Relaxed crystal structures

Mn2NiCuAs2 (Pmn21), relaxed in r2SCAN:
{"group": "Pmn2_1", "cell": {"a": 3.786, "b": 6.48, "c": 7.066}, "sites": [["Mn", "2a", 0, 0.7964, 0.682], ["Mn", "2a", 0, 0.2841, 0.8231], ["Ni", "2a", 0, 0.8732, 0.0601], ["Cu", "2a", 0, 0.3724, 0.4406], ["As", "2a", 0, 0.5003, 0.1249], ["As", "2a", 0, -0.0013, 0.3787]]}

Mn3Ni5As4 (Pm), relaxed in r2SCAN:
{"group": "Pm", "cell": {"a": 6.093, "b": 3.736, "c": 7.012, "beta": 91.02}, "sites": [["Mn", "1a", 0.0215, 0, 0.682], ["Mn", "1a", 0.5288, 0, 0.8379], ["Mn", "1b", 0.4655, 0.5, 0.1916], ["Ni", "1b", 0.9632, 0.5, 0.3551], ["Ni", "1a", 0.135, 0, 0.0644], ["Ni", "1a", 0.6234, 0, 0.4509], ["Ni", "1b", 0.3419, 0.5, 0.5669], ["Ni", "1b", 0.8463, 0.5, 0.954], ["As", "1a", 0.7662, 0, 0.1481], ["As", "1a", 0.2388, 0, 0.3812], ["As", "1b", 0.7297, 0.5, 0.6306], ["As", "1b", 0.2313, 0.5, 0.8826]]}

Mn5Ni3As4 (Pm), relaxed in r2SCAN:
{"group": "Pm", "cell": {"a": 6.355, "b": 3.79, "c": 7.104, "beta": 90.68}, "sites": [["Mn", "1a", 0.0215, 0, 0.682], ["Mn", "1a", 0.5299, 0, 0.8186], ["Mn", "1b", 0.4749, 0.5, 0.1915], ["Mn", "1b", 0.9612, 0.5, 0.3285], ["Mn", "1a", 0.1343, 0, 0.0661], ["Ni", "1a", 0.6375, 0, 0.4434], ["Ni", "1b", 0.3684, 0.5, 0.5621], ["Ni", "1b", 0.8655, 0.5, 0.9436], ["As", "1a", 0.7503, 0, 0.1256], ["As", "1a", 0.2574, 0, 0.3877], ["As", "1b", 0.7387, 0.5, 0.6294], ["As", "1b", 0.2469, 0.5, 0.8745]]}
